Relaxed surfaces of AlAsO4 (P3121)

Miller indices refer to the conventional cell with roughly a = 5.0 Å, c = 11.2 Å. A slab's termination, or an adsorbate's site, needn't be the most stable one. Unless it was free, the lattice is the bulk crystal's, which may come from another functional.

A (01-12) slab (9 Al, 9 As and 36 O atoms), relaxed in r2SCAN+rVV10 with the first 18 atoms held:
54
Lattice="4.9715 0 0 0 14.1292 0 0 0 24.805" pbc="T T F"
O 1.251 10.816 11.018
O 3.746 3.731 11.1
O 0.724 5.397 11.948
O 3.25 12.536 11.934
Al 1.358 1.434 11.992
As 3.851 8.505 12.001
O 2.997 7.092 12.3
O 0.461 14.093 12.327
As 4.727 4.104 12.403
Al 2.255 11.169 12.403
O 2.997 1.116 12.505
O 0.461 8.244 12.479
Al 1.358 6.774 12.813
As 3.851 13.832 12.804
O 0.724 2.811 12.858
O 3.25 9.802 12.871
O 3.746 4.478 13.705
O 1.251 11.521 13.787
O 0.54 7.16 7.902
O 2.677 0.14 8.044
O 3.354 2.78 8.546
O 0.907 9.855 8.547
O 2.949 5.647 8.823
O 0.447 12.555 8.922
As 1.337 6.095 8.975
Al 3.78 13.147 8.994
O 0.533 4.629 9.099
O 2.947 11.611 9.053
As 2.81 1.355 9.238
Al 0.269 8.392 9.251
Al 3.832 4.227 9.398
As 1.354 11.232 9.386
O 3.952 0.422 10.101
O 1.496 1.716 10.229
O 1.227 7.235 10.237
O 3.886 8.821 10.323
O 3.886 13.516 14.482
O 1.227 0.973 14.568
O 1.496 6.493 14.576
O 3.952 7.786 14.704
Al 3.832 3.981 15.407
As 1.354 11.106 15.419
As 2.81 6.853 15.567
Al 0.269 13.945 15.554
O 0.533 3.579 15.706
As 1.337 2.113 15.83
Al 3.78 9.19 15.811
O 2.947 10.726 15.752
O 0.447 9.782 15.883
O 2.949 2.561 15.982
O 3.354 5.428 16.26
O 0.907 12.482 16.258
O 2.677 8.068 16.761
O 0.54 1.048 16.903

A (01-11) slab (18 Al, 18 As and 72 O atoms), relaxed in r2SCAN+rVV10 with the first 42 atoms held:
108
Lattice="9.9429 0 0 -2.4857 12.001 0 0 0 26.0971" pbc="T T F"
Al -0.231 8.516 11.039
Al 4.74 8.516 11.039
O 0.764 9.959 10.979
O 5.735 9.959 10.979
O 0.764 7.072 11.1
O 5.735 7.072 11.1
O 3.746 3.3 11.694
O 8.718 3.3 11.694
O -2.025 11.341 11.798
O 2.947 11.341 11.798
Al 1.358 0.844 11.896
Al 6.33 0.844 11.896
As 1.365 10.955 12.182
As 6.336 10.955 12.182
O 2.997 0.394 12.297
O 7.968 0.394 12.297
O -1.234 8.46 12.467
O 3.737 8.46 12.467
As -0.244 3.287 13.049
As 4.727 3.287 13.049
O 0.724 4.657 12.98
O 5.695 4.657 12.98
O 0.724 1.918 13.117
O 5.695 1.918 13.117
O 1.251 10.116 13.63
O 6.223 10.116 13.63
O 2.997 6.181 13.8
O 7.968 6.181 13.8
As -1.121 7.621 13.916
As 3.851 7.621 13.916
Al 1.358 5.731 14.201
Al 6.33 5.731 14.201
O 0.461 7.235 14.299
O 5.433 7.235 14.299
O 3.746 3.275 14.404
O 8.718 3.275 14.404
O -1.722 11.504 14.998
O 3.25 11.504 14.998
O -1.722 8.616 15.118
O 3.25 8.616 15.118
Al 2.255 10.06 15.058
Al 7.226 10.06 15.058
O 8.172 8.11 7.047
O 3.682 8.644 7.094
O 7.848 0.877 7.656
O 0.784 1.33 7.883
As -1.217 9.137 8.147
O 0.511 9.443 8.146
O 5.665 10.329 8.098
O -1.735 10.762 8.127
As 4.106 9.861 8.192
Al 6.873 11.878 8.202
Al 3.607 7.32 8.287
O 5.181 6.551 8.478
O 1.948 6.758 8.481
O 2.902 10.975 8.543
O 2.958 3.019 8.799
Al 1.193 10.792 8.91
As 1.976 1.639 8.991
O 8.076 3.161 9.032
O 3.093 0.36 9.194
As 7.731 1.538 9.212
O 3.819 8.668 9.551
O 0.338 4.803 9.677
O 8.955 0.535 9.844
O -1.388 8.62 9.776
O 5.386 4.4 9.941
O 7.672 5.733 9.932
As 1.42 6.038 9.927
As 6.013 5.951 9.851
Al 3.706 3.943 10.107
O 6.364 1.432 10.218
Al 8.672 4.288 10.184
O 1.345 1.896 10.525
O 2.898 5.477 10.485
O 6.14 4.654 15.58
O 2.875 1.031 15.756
O 7.889 0.974 15.906
O 1.519 5.139 15.872
Al 3.907 2.44 15.964
Al 8.71 2.54 15.983
As 1.3 0.651 16.128
O 5.826 10.181 16.121
O 0.438 2.077 16.199
As 6.385 0.375 16.277
O 3.901 6.492 16.478
O 1.203 10.157 16.469
O 5.369 1.656 16.635
O 7.9 6.23 16.644
As 2.834 5.228 16.949
Al -1.486 7.786 16.898
O 3.412 3.663 17.116
As 6.921 4.876 17.087
O 8.03 3.584 17.18
O 0.201 7.777 17.281
O 7.733 9.173 17.508
O 1.222 0.004 17.665
O 4.079 11.288 17.659
As 0.935 9.192 17.836
As 5.467 10.124 17.757
Al 3.556 7.485 17.96
O 4.94 8.601 18.208
O 5.991 5.156 18.376
Al -1.702 10.52 18.434
O 2.575 5.996 18.451
O 2.411 8.758 18.459
O 6.492 10.847 18.893
O -0.055 9.979 18.958
